Relaxed structures from a DFT study of P on Si's site at the Si core of the basal 90° Shockley partial in SiC (P63mc)

They can include metastable forms and reference structures, such as a clean host or a free molecule. Learned potentials proposed many of the starting structures, and made any amorphous part.

The defect in the dipole's cell (C448PSi447, charge -1), relaxed in r2SCAN:
896
Lattice="19.5527 -20.1928 -1.5565 17.7566 20.1928 1.5522 0 0 12.3107" pbc="T T T"
Si 8.972 -2.385 -0.184
C 8.889 -5.505 -0.063
C 17.579 -17.964 -0.017
Si 19.37 -17.34 -0.01
C 19.457 -15.447 -0.012
Si 15.944 -14.794 -0.013
Si 21.245 -14.824 -0.012
C 15.976 -12.903 -0.012
C 21.289 -12.919 -0.013
Si 14.211 -12.274 -0.013
Si 19.517 -12.287 -0.012
Si 24.855 -12.308 -0.019
C 14.207 -10.4 -0.013
C 19.523 -10.393 -0.011
C 24.867 -10.395 -0.013
Si 12.431 -9.791 -0.014
Si 17.744 -9.765 -0.011
Si 23.085 -9.753 -0.011
Si 28.433 -9.759 -0.015
C 12.411 -7.916 -0.019
C 17.721 -7.871 -0.009
C 23.076 -7.841 -0.008
C 28.442 -7.83 -0.008
Si 8.883 -7.354 -0.035
Si 14.171 -7.282 -0.012
Si 19.49 -7.239 -0.007
Si 24.858 -7.195 -0.007
Si 30.234 -7.204 -0.016
C 14.129 -5.405 -0.008
C 19.436 -5.349 -0.005
C 24.83 -5.283 0
C 30.26 -5.288 -0.02
Si 10.643 -4.887 -0.019
Si 5.407 -4.812 -0.021
Si 15.874 -4.747 -0.004
Si 21.201 -4.704 -0.005
Si 32.08 -4.688 -0.012
Si 26.622 -4.618 0.028
C 10.651 -3.056 -0.008
C 5.489 -2.926 -0.019
C 15.772 -2.856 0.004
C 21.085 -2.81 -0.006
C 32.162 -2.784 -0.019
Si 13.987 -2.253 0.005
Si 3.788 -2.236 0.01
Si 19.265 -2.197 -0.001
Si 24.659 -2.119 0.029
Si 30.374 -2.106 -0.032
C 13.782 -0.365 0.03
C 19.052 -0.312 0.003
C 36.01 -0.304 -0.009
C 24.257 -0.242 0.007
C 26.568 -2.688 0.08
C 4.051 -0.345 0.07
Si 5.928 0.246 0.123
Si 11.987 0.23 0.072
Si 27.179 0.57 0.305
Si 9.402 0.207 1.202
C 8.07 -3.028 1.363
P 25.154 0.465 1.417
C 8.965 2.097 1.414
C 20.231 -17.979 1.531
Si 22.037 -17.362 1.534
C 22.121 -15.464 1.529
C 16.809 -15.431 1.525
Si 18.587 -14.809 1.525
Si 23.921 -14.849 1.522
C 13.329 -12.882 1.526
C 18.628 -12.911 1.527
C 23.958 -12.936 1.522
Si 16.862 -12.281 1.526
Si 22.182 -12.293 1.526
C 11.55 -10.412 1.525
C 16.862 -10.396 1.527
C 22.192 -10.391 1.528
C 27.54 -10.406 1.523
Si 9.774 -9.809 1.522
Si 15.086 -9.776 1.527
Si 20.41 -9.76 1.529
Si 25.761 -9.752 1.526
C 9.764 -7.944 1.511
C 15.063 -7.892 1.526
C 20.391 -7.859 1.531
C 25.762 -7.829 1.531
Si 11.529 -7.325 1.526
Si 16.824 -7.255 1.53
Si 22.168 -7.223 1.532
Si 27.549 -7.185 1.535
C 6.256 -5.457 1.515
C 11.508 -5.464 1.53
C 16.772 -5.37 1.534
C 22.119 -5.328 1.535
C 27.555 -5.266 1.546
Si 8.028 -4.877 1.457
Si 13.241 -4.786 1.531
Si 18.526 -4.725 1.535
Si 23.893 -4.674 1.537
Si 29.38 -4.649 1.531
C 2.887 -2.871 1.541
C 13.166 -2.896 1.543
C 18.411 -2.832 1.539
C 23.774 -2.779 1.54
C 29.443 -2.749 1.529
Si 6.37 -2.357 1.526
Si 11.394 -2.31 1.527
Si 16.609 -2.216 1.545
Si 21.937 -2.172 1.537
Si 33.116 -2.172 1.524
C 1.342 -0.316 1.549
C 21.679 -0.291 1.539
C 33.359 -0.282 1.495
Si 19.885 0.328 1.547
Si 35.159 0.338 1.52
Si 29.918 0.403 1.506
C 3.352 2.195 1.55
C 19.721 2.221 1.546
C 30.085 2.295 1.549
Si 5.178 2.798 1.543
Si 10.749 2.759 1.517
Si 16.151 2.822 1.548
Si 21.464 2.866 1.546
Si 31.861 2.895 1.537
C 5.249 4.7 1.536
C 10.687 4.662 1.531
C 16.067 4.713 1.544
C 21.395 4.749 1.547
C 31.926 4.782 1.54
Si 7.055 5.31 1.51
Si 12.468 5.317 1.54
Si 17.837 5.355 1.545
Si 28.431 5.453 1.543
C 7.081 7.232 1.527
C 12.445 7.228 1.542
C 17.799 7.25 1.544
C 23.121 7.275 1.546
C 28.427 7.319 1.54
Si 10.655 7.856 1.538
Si 16.013 7.87 1.544
Si 21.343 7.884 1.545
Si 26.653 7.912 1.546
C 10.658 9.774 1.542
C 16.007 9.764 1.544
C 21.33 9.762 1.542
C 26.644 9.773 1.537
Si 14.229 10.403 1.544
Si 19.559 10.395 1.544
Si 24.869 10.381 1.539
C 24.866 12.248 1.535
C 14.252 12.309 1.546
C 19.572 12.285 1.544
Si 16.04 12.93 1.546
Si 21.347 12.898 1.542
C 16.096 14.823 1.548
C 21.389 14.779 1.542
Si 17.891 15.45 1.548
Si 27.644 -2.073 1.596
C 11.152 -0.42 1.593
C 16.388 -0.33 1.562
Si 3.149 0.306 1.567
Si 14.567 0.285 1.585
C 14.379 2.179 1.552
C 24.936 2.293 1.552
Si 26.68 2.983 1.597
C 26.663 4.836 1.569
Si 23.149 5.395 1.551
C 18.003 17.345 1.554
Si 16.255 17.996 1.55
C 28.129 -0.212 1.696
C 6.743 -0.522 1.759
C 8.275 -0.526 2.472
Si 8.806 -2.356 2.906
Si 8.882 -7.341 3.045
C 8.877 -5.481 3.02
Si 10.617 -4.831 3.05
Si 24.675 -2.111 3.045
C 24.345 -0.219 3.005
C 30.809 -0.247 3
Si 32.556 0.362 3.043
Si 7.939 2.722 2.973
C 7.954 4.644 3.027
C 17.574 -17.964 3.062
Si 19.365 -17.341 3.066
C 19.455 -15.446 3.066
Si 15.953 -14.784 3.064
Si 21.243 -14.821 3.066
C 15.981 -12.897 3.066
C 21.287 -12.917 3.064
Si 14.213 -12.278 3.067
Si 19.515 -12.287 3.066
Si 24.857 -12.309 3.059
C 14.208 -10.404 3.066
C 19.522 -10.393 3.067
C 24.868 -10.396 3.065
Si 12.434 -9.796 3.063
Si 17.743 -9.766 3.067
Si 23.085 -9.754 3.067
Si 28.433 -9.758 3.064
C 12.418 -7.927 3.059
C 17.72 -7.872 3.069
C 23.076 -7.842 3.07
C 28.442 -7.829 3.074
Si 14.173 -7.283 3.064
Si 19.489 -7.24 3.07
Si 24.859 -7.196 3.07
Si 30.234 -7.203 3.074
C 14.132 -5.406 3.065
C 19.434 -5.35 3.074
C 24.831 -5.286 3.072
C 30.261 -5.286 3.081
Si 5.408 -4.818 3.064
Si 15.873 -4.745 3.073
Si 21.199 -4.705 3.074
Si 32.086 -4.695 3.072
Si 26.62 -4.614 3.074
C 5.494 -2.941 3.073
C 10.573 -2.937 3.057
C 15.769 -2.852 3.081
C 21.078 -2.813 3.075
C 32.178 -2.801 3.074
C 26.566 -2.681 3.074
Si 3.783 -2.246 3.08
Si 13.978 -2.247 3.088
Si 19.261 -2.197 3.079
Si 30.407 -2.109 3.063
C 13.697 -0.365 3.143
C 3.97 -0.35 3.109
C 19.037 -0.314 3.079
C 35.998 -0.302 3.071
Si 5.761 0.243 3.145
Si 0.501 0.324 3.092
Si 17.241 0.311 3.09
Si 22.519 0.361 3.066
C 6.066 2.133 3.067
C 11.66 2.121 3.087
C 17.066 2.205 3.085
C 22.347 2.247 3.085
C 32.709 2.256 3.071
C 27.53 2.381 3.145
Si 13.45 2.783 3.091
Si 18.821 2.843 3.083
Si 24.073 2.9 3.104
Si 34.486 2.872 3.074
Si 29.282 2.998 3.087
C 13.376 4.682 3.082
C 18.74 4.73 3.083
C 24.038 4.777 3.09
C 29.303 4.851 3.079
Si 9.757 5.28 3.066
Si 15.156 5.335 3.084
Si 20.5 5.372 3.084
Si 25.786 5.436 3.104
Si 31.075 5.436 3.078
C 9.76 7.21 3.076
C 15.123 7.239 3.083
C 20.463 7.261 3.083
C 25.771 7.304 3.088
Si 7.979 7.865 3.07
Si 13.333 7.861 3.083
Si 18.683 7.877 3.083
Si 23.997 7.899 3.084
Si 29.314 7.916 3.08
C 13.332 9.768 3.083
C 18.673 9.764 3.082
C 23.984 9.766 3.079
Si 11.553 10.421 3.082
Si 16.899 10.399 3.083
Si 22.212 10.388 3.081
C 11.569 12.344 3.085
C 16.919 12.297 3.084
C 22.217 12.268 3.08
Si 18.7 12.918 3.084
Si 23.99 12.867 3.073
Si 13.366 12.952 3.084
C 18.753 14.807 3.086
C 13.411 14.851 3.084
Si 20.538 15.428 3.084
Si 15.221 15.467 3.086
C 15.327 17.365 3.087
Si 18.909 17.982 3.093
Si 11.818 0.221 3.188
Si 27.862 0.564 3.42
Si 8.335 0.216 4.295
C 8.056 -3.007 4.496
Si 29.959 0.537 4.46
C 8.793 2.083 4.503
C 20.229 -17.977 4.605
Si 22.036 -17.356 4.61
C 22.121 -15.461 4.603
C 16.807 -15.434 4.604
Si 18.587 -14.809 4.606
Si 23.919 -14.849 4.596
C 13.326 -12.89 4.605
C 18.628 -12.911 4.605
C 23.958 -12.936 4.598
Si 16.861 -12.281 4.606
Si 22.182 -12.294 4.603
C 11.551 -10.411 4.602
C 16.861 -10.396 4.606
C 22.192 -10.391 4.605
C 27.539 -10.407 4.6
Si 9.775 -9.81 4.597
Si 15.086 -9.774 4.604
Si 20.411 -9.759 4.606
Si 25.761 -9.75 4.604
C 9.765 -7.946 4.583
C 15.062 -7.89 4.604
C 20.393 -7.857 4.608
C 25.761 -7.827 4.609
Si 11.528 -7.323 4.589
Si 16.824 -7.255 4.607
Si 22.17 -7.219 4.609
Si 27.544 -7.176 4.612
C 6.256 -5.464 4.597
C 11.506 -5.458 4.583
C 16.771 -5.37 4.611
C 22.125 -5.321 4.612
C 27.534 -5.242 4.623
Si 8.02 -4.868 4.556
Si 13.247 -4.797 4.605
Si 18.526 -4.724 4.613
Si 23.903 -4.663 4.609
Si 29.338 -4.603 4.607
C 2.889 -2.866 4.62
C 13.181 -2.917 4.615
C 18.41 -2.832 4.618
C 23.805 -2.757 4.602
C 29.334 -2.63 4.601
Si 11.414 -2.363 4.627
Si 6.374 -2.297 4.609
Si 16.61 -2.216 4.621
Si 21.943 -2.168 4.61
Si 33.125 -2.172 4.605
C 1.358 -0.317 4.639
C 16.401 -0.33 4.629
C 21.668 -0.293 4.596
C 33.356 -0.282 4.599
Si 14.592 0.287 4.644
Si 19.878 0.326 4.613
Si 35.156 0.34 4.613
Si 25.1 0.389 4.601
C 3.366 2.19 4.633
C 14.395 2.181 4.626
C 19.715 2.22 4.622
C 24.958 2.283 4.636
C 30.14 2.387 4.614
Si 10.679 2.686 4.599
Si 5.199 2.785 4.629
Si 16.158 2.825 4.624
Si 21.458 2.864 4.622
Si 31.893 2.935 4.613
C 10.654 4.621 4.611
C 5.256 4.69 4.615
C 16.071 4.714 4.622
C 21.393 4.749 4.622
C 26.664 4.832 4.646
C 31.942 4.808 4.615
Si 7.062 5.296 4.588
Si 12.451 5.297 4.618
Si 17.84 5.356 4.622
Si 23.144 5.404 4.623
Si 28.43 5.446 4.628
C 7.083 7.224 4.605
C 12.437 7.217 4.619
C 17.8 7.251 4.622
C 23.118 7.281 4.62
C 28.428 7.315 4.621
Si 10.653 7.856 4.615
Si 16.014 7.87 4.621
Si 21.342 7.886 4.621
Si 26.654 7.91 4.624
C 10.658 9.774 4.619
C 16.008 9.765 4.621
C 21.329 9.763 4.62
C 26.644 9.772 4.614
Si 14.23 10.405 4.621
Si 19.558 10.395 4.621
Si 24.87 10.382 4.616
C 14.252 12.312 4.622
C 19.572 12.284 4.622
C 24.867 12.253 4.611
Si 16.04 12.931 4.623
Si 21.346 12.897 4.62
C 16.095 14.824 4.624
C 21.388 14.777 4.621
Si 17.891 15.452 4.625
C 18.002 17.349 4.631
Si 16.251 17.997 4.627
Si 27.376 -2.061 4.667
C 6.59 -0.402 4.688
Si 3.175 0.301 4.665
Si 26.671 2.972 4.672
C 11.023 -0.534 4.838
C 26.879 -0.23 4.78
C 9.48 -0.554 5.513
Si 8.972 -2.385 5.971
C 17.579 -17.965 6.138
Si 19.37 -17.34 6.145
C 19.457 -15.447 6.143
Si 15.943 -14.795 6.142
Si 21.245 -14.824 6.143
C 15.975 -12.903 6.143
C 21.288 -12.919 6.143
Si 14.21 -12.276 6.142
Si 19.516 -12.287 6.143
Si 24.855 -12.308 6.136
C 14.206 -10.401 6.142
C 19.522 -10.393 6.144
C 24.867 -10.395 6.142
Si 12.431 -9.791 6.14
Si 17.744 -9.765 6.144
Si 23.085 -9.753 6.144
Si 28.433 -9.758 6.14
C 12.411 -7.916 6.136
C 17.72 -7.871 6.146
C 23.076 -7.841 6.148
C 28.442 -7.83 6.146
Si 8.883 -7.354 6.12
Si 14.171 -7.282 6.144
Si 19.49 -7.239 6.148
Si 24.857 -7.194 6.148
Si 30.234 -7.204 6.138
C 8.889 -5.505 6.092
C 14.129 -5.405 6.148
C 30.26 -5.288 6.133
Si 10.643 -4.887 6.137
Si 5.407 -4.812 6.134
Si 32.08 -4.688 6.142
C 10.651 -3.056 6.147
C 5.489 -2.926 6.136
C 32.162 -2.784 6.136
Si 30.373 -2.106 6.122
C 24.226 -0.26 6.109
C 36.009 -0.304 6.145
C 30.64 -0.216 6.068
Si 22.482 0.349 6.137
Si 32.496 0.373 6.119
C 11.686 2.122 6.143
Si 7.948 2.724 6.091
C 7.957 4.647 6.126
Si 9.758 5.285 6.146
Si 7.979 7.865 6.147
C 19.435 -5.349 6.151
C 24.828 -5.281 6.154
Si 15.874 -4.747 6.151
Si 21.201 -4.704 6.151
Si 26.618 -4.614 6.184
C 15.773 -2.856 6.16
C 21.083 -2.809 6.152
C 26.562 -2.681 6.241
Si 13.987 -2.253 6.161
Si 3.788 -2.236 6.165
Si 19.264 -2.196 6.156
Si 24.641 -2.112 6.172
C 13.782 -0.365 6.186
C 4.051 -0.345 6.225
C 19.046 -0.312 6.165
Si 11.988 0.23 6.228
Si 0.496 0.326 6.164
Si 17.236 0.311 6.173
C 6.097 2.142 6.183
C 17.065 2.204 6.167
C 22.343 2.245 6.155
C 32.698 2.256 6.15
C 27.515 2.354 6.221
Si 13.462 2.795 6.156
Si 18.822 2.84 6.164
Si 24.065 2.93 6.158
Si 29.271 2.946 6.17
Si 34.481 2.866 6.154
C 13.382 4.689 6.157
C 18.741 4.729 6.162
C 24.03 4.799 6.158
C 29.295 4.819 6.165
Si 15.159 5.338 6.159
Si 20.502 5.371 6.163
Si 25.786 5.44 6.178
Si 31.067 5.422 6.157
C 9.761 7.212 6.153
C 15.125 7.24 6.159
C 20.465 7.26 6.161
C 25.771 7.307 6.165
Si 13.334 7.86 6.157
Si 18.684 7.877 6.161
Si 23.996 7.898 6.161
Si 29.314 7.918 6.158
C 13.334 9.766 6.158
C 18.673 9.764 6.16
C 23.984 9.766 6.156
Si 11.555 10.416 6.159
Si 16.899 10.399 6.161
Si 22.212 10.388 6.158
C 11.574 12.333 6.162
C 16.919 12.297 6.161
C 22.217 12.267 6.157
Si 13.369 12.95 6.163
Si 18.7 12.918 6.161
Si 23.991 12.864 6.152
C 13.417 14.848 6.165
C 18.753 14.808 6.163
Si 20.538 15.43 6.162
Si 15.224 15.467 6.164
C 15.332 17.364 6.167
Si 18.911 17.982 6.173
Si 5.929 0.246 6.278
Si 27.165 0.537 6.511
Si 9.402 0.207 7.358
C 8.07 -3.028 7.518
Si 8.028 -4.877 7.612
C 33.36 -0.282 7.65
Si 25.081 0.532 7.565
C 8.965 2.097 7.569
C 20.231 -17.979 7.686
Si 22.037 -17.362 7.689
C 22.121 -15.464 7.684
C 16.809 -15.431 7.68
Si 18.587 -14.809 7.681
Si 23.921 -14.849 7.678
C 13.329 -12.882 7.682
C 18.628 -12.91 7.682
C 23.958 -12.936 7.677
Si 16.862 -12.281 7.681
Si 22.182 -12.293 7.681
C 11.55 -10.41 7.68
C 16.862 -10.396 7.682
C 22.192 -10.391 7.683
C 27.54 -10.406 7.678
Si 9.774 -9.809 7.678
Si 15.086 -9.776 7.682
Si 20.41 -9.76 7.684
Si 25.76 -9.751 7.681
C 9.764 -7.944 7.666
C 15.063 -7.892 7.681
C 20.392 -7.859 7.686
C 25.761 -7.828 7.686
Si 11.529 -7.325 7.681
Si 16.825 -7.255 7.685
Si 22.168 -7.223 7.687
Si 27.549 -7.185 7.689
C 6.256 -5.457 7.671
C 11.508 -5.464 7.685
C 16.772 -5.37 7.689
C 22.119 -5.327 7.69
C 27.556 -5.266 7.7
Si 13.241 -4.786 7.686
Si 18.527 -4.725 7.691
Si 23.893 -4.671 7.693
Si 29.384 -4.655 7.686
C 2.887 -2.871 7.696
C 13.166 -2.896 7.699
C 18.412 -2.832 7.696
C 23.776 -2.776 7.698
C 29.453 -2.759 7.685
Si 6.37 -2.357 7.681
Si 11.394 -2.31 7.683
Si 16.609 -2.216 7.702
Si 21.94 -2.172 7.695
Si 33.116 -2.172 7.679
C 11.152 -0.42 7.749
C 1.342 -0.316 7.704
C 16.389 -0.33 7.721
C 21.693 -0.29 7.698
Si 3.149 0.306 7.723
Si 14.567 0.285 7.743
Si 19.893 0.328 7.704
Si 35.16 0.338 7.674
Si 29.928 0.396 7.669
C 3.352 2.195 7.705
C 14.38 2.179 7.708
C 19.723 2.221 7.702
C 30.084 2.289 7.706
C 24.911 2.384 7.708
Si 5.178 2.798 7.698
Si 10.749 2.759 7.672
Si 16.152 2.822 7.705
Si 21.468 2.863 7.7
Si 31.86 2.893 7.693
C 5.249 4.7 7.691
C 10.687 4.662 7.687
C 16.068 4.713 7.7
C 21.397 4.748 7.702
C 26.667 4.845 7.725
C 31.924 4.781 7.695
Si 7.055 5.31 7.665
Si 12.468 5.317 7.696
Si 17.838 5.354 7.701
Si 23.148 5.402 7.706
Si 28.429 5.455 7.7
C 7.081 7.232 7.682
C 12.445 7.228 7.697
C 17.799 7.25 7.7
C 23.12 7.281 7.701
C 28.429 7.321 7.696
Si 10.655 7.856 7.694
Si 16.014 7.87 7.699
Si 21.343 7.885 7.7
Si 26.654 7.914 7.701
C 10.658 9.774 7.697
C 16.008 9.764 7.699
C 21.329 9.763 7.698
C 26.645 9.775 7.692
Si 14.229 10.403 7.699
Si 19.559 10.395 7.699
Si 24.868 10.38 7.695
C 24.865 12.248 7.69
C 14.252 12.309 7.701
C 19.572 12.286 7.699
Si 16.04 12.93 7.701
Si 21.347 12.898 7.697
C 16.096 14.823 7.703
C 21.389 14.779 7.698
Si 17.891 15.45 7.703
C 18.003 17.345 7.709
Si 16.254 17.996 7.705
Si 27.66 -2.089 7.756
Si 26.664 2.988 7.753
C 6.743 -0.522 7.914
C 28.156 -0.238 7.872
C 8.274 -0.526 8.628
Si 8.806 -2.356 9.061
Si 7.938 2.722 9.128
C 17.575 -17.964 9.218
Si 19.365 -17.341 9.221
C 19.455 -15.446 9.221
Si 15.954 -14.783 9.219
Si 21.243 -14.821 9.221
C 15.982 -12.896 9.221
C 21.287 -12.917 9.22
Si 14.214 -12.277 9.222
Si 19.516 -12.287 9.221
Si 24.857 -12.309 9.214
C 14.208 -10.403 9.221
C 19.522 -10.393 9.223
C 24.868 -10.396 9.22
Si 12.434 -9.796 9.219
Si 17.744 -9.765 9.222
Si 23.085 -9.754 9.222
Si 28.433 -9.758 9.219
C 12.418 -7.927 9.215
C 17.72 -7.872 9.224
C 23.076 -7.842 9.225
C 28.442 -7.83 9.228
Si 8.882 -7.341 9.2
Si 14.173 -7.283 9.219
Si 19.489 -7.24 9.225
Si 24.858 -7.196 9.226
Si 30.235 -7.205 9.23
C 8.877 -5.481 9.175
C 14.132 -5.406 9.221
C 19.435 -5.35 9.229
C 24.832 -5.285 9.228
C 30.263 -5.291 9.237
Si 5.408 -4.818 9.22
Si 10.617 -4.831 9.205
Si 15.873 -4.746 9.228
Si 21.2 -4.705 9.23
Si 32.087 -4.697 9.227
Si 26.623 -4.619 9.23
C 5.494 -2.941 9.228
C 10.573 -2.937 9.213
C 15.769 -2.853 9.237
C 21.083 -2.813 9.234
C 32.182 -2.803 9.23
C 26.574 -2.689 9.229
Si 3.783 -2.246 9.235
Si 13.978 -2.247 9.243
Si 19.265 -2.199 9.236
Si 24.689 -2.113 9.206
Si 30.412 -2.111 9.221
C 19.05 -0.314 9.238
C 35.999 -0.302 9.227
C 24.416 -0.231 9.176
C 30.819 -0.25 9.16
Si 0.502 0.324 9.247
Si 17.247 0.311 9.247
Si 22.563 0.361 9.217
Si 32.563 0.362 9.2
C 6.066 2.133 9.222
C 11.66 2.121 9.243
C 17.07 2.205 9.241
C 22.354 2.247 9.242
C 32.712 2.256 9.225
Si 13.45 2.783 9.247
Si 18.825 2.842 9.239
Si 34.488 2.872 9.229
Si 29.278 2.996 9.241
C 7.954 4.644 9.182
C 13.376 4.682 9.237
C 18.742 4.73 9.239
C 29.303 4.85 9.234
Si 9.757 5.28 9.221
Si 15.156 5.335 9.239
Si 20.503 5.372 9.24
Si 31.075 5.435 9.234
C 9.76 7.21 9.231
C 15.123 7.239 9.238
C 20.465 7.26 9.239
C 25.772 7.311 9.244
Si 7.979 7.865 9.225
Si 13.333 7.861 9.238
Si 18.684 7.877 9.238
Si 23.996 7.9 9.241
Si 29.315 7.918 9.235
C 13.333 9.767 9.238
C 18.673 9.764 9.238
C 23.984 9.767 9.235
Si 11.553 10.42 9.237
Si 16.899 10.399 9.238
Si 22.212 10.388 9.236
C 11.569 12.343 9.239
C 16.919 12.297 9.239
C 22.217 12.268 9.235
Si 18.7 12.918 9.239
Si 23.99 12.867 9.228
Si 13.366 12.952 9.238
C 18.753 14.807 9.241
C 13.412 14.851 9.239
Si 20.538 15.428 9.239
Si 15.221 15.467 9.241
C 15.327 17.364 9.241
Si 18.909 17.982 9.248
C 13.696 -0.365 9.298
C 3.97 -0.35 9.264
Si 5.761 0.243 9.3
Si 11.817 0.221 9.344
C 27.526 2.372 9.297
Si 24.071 2.93 9.256
C 24.033 4.801 9.255
Si 25.786 5.445 9.258
Si 27.883 0.555 9.584
Si 8.335 0.216 10.45
Si 29.969 0.538 10.619
C 9.765 -7.946 10.739
Si 11.528 -7.323 10.745
C 11.506 -5.458 10.738
Si 8.019 -4.868 10.711
C 8.055 -3.007 10.652
C 8.793 2.083 10.659
Si 7.062 5.296 10.743
C 20.229 -17.977 10.76
Si 22.036 -17.356 10.766
C 22.121 -15.461 10.758
C 16.808 -15.433 10.759
Si 18.588 -14.809 10.761
Si 23.919 -14.849 10.752
C 13.328 -12.886 10.761
C 18.628 -12.911 10.761
C 23.958 -12.936 10.753
Si 16.862 -12.281 10.761
Si 22.182 -12.294 10.758
C 11.551 -10.411 10.758
C 16.861 -10.395 10.761
C 22.193 -10.391 10.761
C 27.54 -10.407 10.755
Si 9.775 -9.81 10.753
Si 15.086 -9.774 10.76
Si 20.411 -9.759 10.762
Si 25.761 -9.751 10.759
C 15.062 -7.89 10.76
C 20.394 -7.857 10.764
C 25.761 -7.827 10.764
Si 16.824 -7.255 10.763
Si 22.171 -7.219 10.765
Si 27.545 -7.178 10.767
C 6.256 -5.463 10.752
C 16.771 -5.37 10.767
C 22.127 -5.32 10.767
C 27.537 -5.246 10.778
Si 13.247 -4.798 10.76
Si 18.526 -4.725 10.768
Si 23.907 -4.662 10.768
Si 29.342 -4.608 10.763
C 2.889 -2.866 10.776
C 13.18 -2.918 10.771
C 18.41 -2.833 10.773
C 23.816 -2.753 10.766
C 29.342 -2.638 10.757
Si 11.413 -2.363 10.783
Si 6.374 -2.297 10.764
Si 16.61 -2.216 10.776
Si 21.955 -2.172 10.768
Si 33.126 -2.173 10.761
Si 27.393 -2.07 10.817
C 6.59 -0.402 10.843
C 1.358 -0.317 10.794
C 16.403 -0.331 10.783
C 21.71 -0.293 10.753
C 33.36 -0.282 10.756
Si 3.175 0.301 10.82
Si 14.593 0.287 10.798
Si 19.898 0.327 10.768
Si 35.159 0.34 10.769
Si 25.138 0.404 10.782
C 3.366 2.19 10.789
C 14.396 2.181 10.781
C 19.721 2.219 10.778
C 24.96 2.29 10.786
C 30.145 2.389 10.767
Si 10.679 2.686 10.755
Si 5.199 2.785 10.784
Si 16.159 2.825 10.779
Si 21.464 2.863 10.778
Si 31.896 2.937 10.768
Si 26.674 2.982 10.821
C 10.654 4.621 10.767
C 5.256 4.69 10.771
C 16.072 4.714 10.777
C 21.396 4.748 10.78
C 26.666 4.839 10.798
C 31.944 4.81 10.771
Si 12.451 5.297 10.773
Si 17.84 5.356 10.777
Si 23.145 5.406 10.786
Si 28.432 5.449 10.782
C 7.083 7.225 10.76
C 12.437 7.217 10.774
C 17.8 7.251 10.777
C 23.118 7.282 10.782
C 28.43 7.317 10.776
Si 10.653 7.856 10.771
Si 16.014 7.87 10.776
Si 21.342 7.886 10.778
Si 26.655 7.912 10.78
C 10.658 9.774 10.774
C 16.008 9.765 10.777
C 21.329 9.764 10.776
C 26.644 9.773 10.771
Si 14.23 10.405 10.776
Si 19.558 10.395 10.777
Si 24.87 10.382 10.772
C 14.251 12.312 10.778
C 19.572 12.285 10.777
C 24.867 12.253 10.767
Si 16.04 12.931 10.778
Si 21.346 12.897 10.775
C 16.095 14.824 10.779
C 21.388 14.777 10.776
Si 17.891 15.452 10.781
C 18.002 17.349 10.786
Si 16.251 17.997 10.782
C 26.9 -0.244 10.936
C 11.022 -0.534 10.993
C 9.48 -0.554 11.669
C 30.644 -0.217 12.224
Si 7.948 2.724 12.246
Si 0.496 0.326 12.32
Si 17.238 0.311 12.325
Si 22.491 0.356 12.308
Si 32.497 0.372 12.274
C 6.097 2.142 12.339
C 11.686 2.123 12.298
C 17.066 2.204 12.321
C 22.347 2.246 12.318
C 32.7 2.256 12.305
Si 13.462 2.795 12.31
Si 18.823 2.84 12.318
Si 24.074 2.909 12.31
Si 34.482 2.867 12.309
Si 29.283 2.958 12.319
C 7.957 4.647 12.282
C 13.381 4.689 12.312
C 18.74 4.728 12.317
C 24.036 4.782 12.324
C 29.301 4.829 12.319
Si 9.758 5.285 12.301
Si 15.159 5.339 12.314
Si 20.501 5.371 12.318
Si 25.787 5.437 12.332
Si 31.071 5.427 12.312
C 9.761 7.212 12.308
C 15.124 7.24 12.314
C 20.464 7.26 12.317
C 25.771 7.305 12.321
Si 7.979 7.865 12.302
Si 13.334 7.86 12.312
Si 18.684 7.877 12.316
Si 23.996 7.899 12.319
Si 29.315 7.918 12.313
C 13.334 9.765 12.314
C 18.673 9.764 12.316
C 23.984 9.766 12.312
Si 11.555 10.416 12.314
Si 16.899 10.399 12.316
Si 22.212 10.388 12.314
C 11.574 12.333 12.318
C 16.919 12.297 12.317
C 22.217 12.267 12.313
Si 13.369 12.949 12.319
Si 18.7 12.918 12.316
Si 23.991 12.864 12.308
C 13.417 14.848 12.321
C 18.753 14.808 12.318
Si 20.538 15.43 12.318
Si 15.224 15.467 12.32
C 15.333 17.364 12.322
Si 18.911 17.982 12.329
C 27.528 2.375 12.366
